Relaxed point defects in Y4Te3S4 (C2/m)

Each is one defect in a periodic cell, named by the atoms that it adds and removes. Nearby atoms may have rearranged, and its site needn't be the most stable one. Unless it was free, the lattice is the bulk crystal's, which may come from another functional.

One interstitial H atom (HS20Te15Y20, charge +1), loosely relaxed in r2SCAN:
56
Lattice="-3.6883 0 9.9037 7.3446 -10.5386 0.022 7.3446 10.5386 0.022" pbc="T T T"
Te 7.244 0.001 0.32
Te 7.212 -8.429 0.392
Te 7.241 4.238 0.352
Y 2.158 0.016 0.743
Y 9.545 -6.316 0.893
Y 9.52 -2.104 0.905
Y 9.526 2.107 0.931
Y 9.516 6.343 0.924
S 11.118 -4.203 1.443
S 11.116 -0.012 1.444
S 3.76 2.097 1.389
S 3.723 -2.056 1.463
S 11.106 4.234 1.461
S 1.896 0.076 3.489
H 0.719 0.833 3.54
Te 6.056 -8.443 3.554
S 1.933 -4.191 3.598
Te 6.024 -4.217 3.642
S 9.276 -2.116 3.594
Te 6.014 0.009 3.6
S 9.306 2.113 3.608
S 1.952 4.217 3.559
Te 6.053 4.226 3.6
Te 6.055 8.453 3.658
Y 3.531 -6.294 4.231
Y 10.888 -0.016 4.231
Y 3.641 2.189 4.204
Y 3.555 6.331 4.208
Y 3.613 -2.186 4.28
Y 7.489 -6.341 5.706
Y 7.475 -2.105 5.717
Y 7.475 2.113 5.707
Y 7.465 6.338 5.74
Y 0.058 -0.044 5.793
Te 5.016 -8.443 6.259
Te 4.977 -4.222 6.34
S 9.075 -4.223 6.346
Te 4.97 -0.005 6.272
S 9.075 0.009 6.349
S 1.744 2.066 6.298
Te 4.992 4.23 6.282
Te 4.972 8.433 6.342
S 1.748 -2.087 6.353
S 9.073 4.216 6.365
S -0.091 -4.204 8.513
S 7.24 -2.099 8.501
S -0.051 0.007 8.477
S 7.22 2.114 8.501
S -0.076 4.2 8.464
Y 1.475 -6.325 9.029
Y 8.816 0.008 9.032
Y 1.542 2.13 9.016
Y 1.489 6.329 9.007
Y 1.52 -2.118 9.062
Te 3.81 -4.229 9.521
Te 3.796 8.441 9.501

One interstitial H atom (HS20Te15Y20, charge -1), loosely relaxed in r2SCAN:
56
Lattice="-3.6883 0 9.9037 7.3446 -10.5386 0.022 7.3446 10.5386 0.022" pbc="T T T"
Te 7.255 0 0.339
Y 1.913 -0.002 0.642
Te 7.098 -8.207 0.73
Te 7.096 8.204 0.734
Y 9.538 -6.309 0.928
Y 9.601 -2.076 0.875
Y 9.603 2.074 0.875
Y 9.538 6.312 0.928
S 3.681 -2.052 1.361
S 11.206 -0.002 1.431
S 3.678 2.051 1.359
S 11.123 -4.218 1.455
S 11.12 4.218 1.453
S 1.887 0 3.493
Te 6.022 -8.377 3.644
S 1.951 -4.228 3.589
Te 6.033 -4.191 3.624
S 9.301 -2.106 3.57
Te 6.028 -0.004 3.594
S 9.302 2.107 3.57
S 1.952 4.229 3.59
Te 6.03 4.187 3.623
Te 6.024 8.372 3.644
Y 3.571 -6.333 4.235
Y 3.52 -2.075 4.161
Y 10.932 0 4.228
Y 3.52 2.075 4.161
Y 3.569 6.334 4.236
Y 0.103 -0.001 5.643
Y 7.445 -6.331 5.714
Y 7.494 -2.099 5.719
Y 7.494 2.099 5.718
Y 7.445 6.33 5.715
Te 4.997 -4.172 6.315
S 1.727 -2.095 6.313
Te 4.996 0.004 6.273
S 9.11 0 6.326
S 1.727 2.094 6.313
Te 4.996 4.179 6.316
Te 4.951 -8.419 6.361
S 9.075 -4.228 6.352
S 9.076 4.227 6.351
Te 4.951 8.424 6.358
S -0.083 0 8.426
S -0.097 -4.206 8.488
S 7.396 -2.041 8.511
S 7.399 2.041 8.512
S -0.096 4.208 8.487
H -3.295 0.002 8.929
Y 1.502 -6.304 9.019
Y 1.484 -2.093 9.015
Y 1.483 2.095 9.014
Y 1.502 6.306 9.02
Y 9.218 -0.002 9.067
Te 3.831 -4.173 9.504
Te 3.833 4.175 9.505
